Relaxed structures: Hg0.25Zn0.625Cd0.125S/ZnSe on GaAs(001)

Each layer is strained to the substrate's lattice, and an alloy is one quasirandom cell.

Bulk Hg0.25Zn0.625Cd0.125S, strained in its (001) plane (2 Cd, 4 Hg, 16 S and 10 Zn atoms), relaxed in r2SCAN+rVV10:
32
Lattice="7.9917 0 0 0 7.9917 0 0 0 10.8845" pbc="T T T"
Zn 4.039 0.046 0.592
Hg 7.926 0.058 0.636
Zn 4.048 3.948 0.6
Cd 7.943 3.943 0.631
S 2.123 0.006 1.913
S 2.119 3.989 1.9
S 5.846 0.13 2.087
S 5.875 3.868 2.071
Cd 5.96 5.99 3.448
Hg 2.015 2.002 3.511
Zn 5.949 2.005 3.473
Hg 2.025 5.989 3.471
S 4.13 1.999 4.92
S 7.846 1.998 4.863
S 4.011 5.993 5.047
S 7.974 5.993 4.992
Zn 4.029 0.032 6.197
Zn 7.949 0.032 6.193
Zn 4.028 3.964 6.199
Zn 7.948 3.963 6.194
S 2.005 0.133 7.372
S 2.004 3.859 7.371
S 5.976 0.001 7.509
S 5.975 3.996 7.509
Zn 2.052 1.995 8.771
Zn 5.958 1.997 8.768
Hg 2.086 5.992 8.782
Zn 5.96 5.996 8.77
S 0.006 2.014 9.91
S 4.008 1.997 10.121
S 7.871 5.982 10.059
S 4.161 5.993 10.274

A superlattice of the two layers (4 Cd, 7 Hg, 24 S, 24 Se and 37 Zn atoms), relaxed in r2SCAN:
96
Lattice="7.9917 0 0 0 7.9917 0 0 0 33.2686" pbc="T T T"
Zn 4.022 0.027 0.658
Hg 7.932 0.028 0.657
Zn 4.026 3.969 0.661
Cd 7.955 3.973 0.674
S 2.113 0.006 1.972
S 2.111 3.989 1.967
S 5.856 0.114 2.11
S 5.877 3.885 2.094
Zn 5.95 2.005 3.482
Hg 2.021 5.993 3.516
Cd 5.963 5.991 3.49
Hg 2.007 1.997 3.554
S 4.137 2 4.934
S 7.835 1.998 4.883
S 7.971 5.993 5.024
S 4.013 5.993 5.075
Zn 4.031 0.036 6.207
Zn 7.949 0.035 6.207
Zn 4.03 3.961 6.208
Zn 7.948 3.961 6.209
S 2.006 0.132 7.371
S 2.005 3.859 7.37
S 5.977 0.001 7.509
S 5.976 3.996 7.51
Zn 5.961 1.996 8.748
Zn 2.051 1.994 8.754
Hg 2.086 5.992 8.773
Zn 5.963 5.997 8.754
S 0.006 2.014 9.887
S 7.87 5.984 10.042
S 4.011 1.997 10.089
S 4.164 5.992 10.25
Zn 4.042 0.05 11.432
Zn 4.054 3.942 11.441
Hg 7.919 0.063 11.491
Cd 7.943 3.942 11.481
S 2.129 0.013 12.743
S 2.127 3.981 12.731
S 5.837 0.142 12.933
S 5.871 3.854 12.915
Hg 2.024 2.001 14.334
Zn 5.932 2.006 14.329
Hg 2.041 5.988 14.272
Cd 5.944 5.989 14.254
S 7.858 1.999 15.677
S 4.109 2.001 15.785
S 7.973 5.993 15.759
S 4.012 5.992 15.868
Zn 4.015 0.019 17.04
Zn 7.964 0.018 16.968
Zn 4.014 3.978 17.046
Zn 7.964 3.978 16.97
Se 1.974 0.02 18.375
Se 6.01 0.005 18.432
Se 1.972 3.975 18.378
Se 6.01 3.991 18.435
Zn 1.984 1.997 19.798
Zn 6 1.997 19.825
Zn 1.982 5.994 19.762
Zn 5.998 5.994 19.812
Se 0.004 1.997 21.217
Se 3.984 1.997 21.2
Se 0.008 5.994 21.2
Se 3.977 5.993 21.183
Zn 0.002 4 22.601
Zn 3.987 4 22.595
Zn 0.001 7.987 22.601
Zn 3.987 7.986 22.595
Se 1.993 3.995 23.999
Se 5.993 3.996 23.992
Se 1.993 7.991 23.999
Se 5.993 7.99 23.991
Zn 1.986 1.997 25.394
Zn 6.005 1.997 25.392
Zn 1.986 5.993 25.391
Zn 6.005 5.993 25.39
Se 0.002 1.997 26.817
Se 3.994 1.996 26.772
Se 0.002 5.994 26.81
Se 3.995 5.994 26.763
Zn 0.01 4 28.221
Zn 3.993 4.001 28.154
Zn 0.011 7.987 28.222
Zn 3.995 7.986 28.158
Se 2.036 4.009 29.599
Se 5.964 4.004 29.573
Se 2.036 7.978 29.601
Se 5.967 7.984 29.578
Zn 2.072 1.998 30.98
Zn 5.936 1.999 30.958
Zn 2.079 5.994 31.033
Zn 5.94 5.993 30.987
Se 0 2.021 32.229
Se 7.985 5.976 32.281
Se 4.013 1.998 32.469
Se 4.034 5.994 32.523
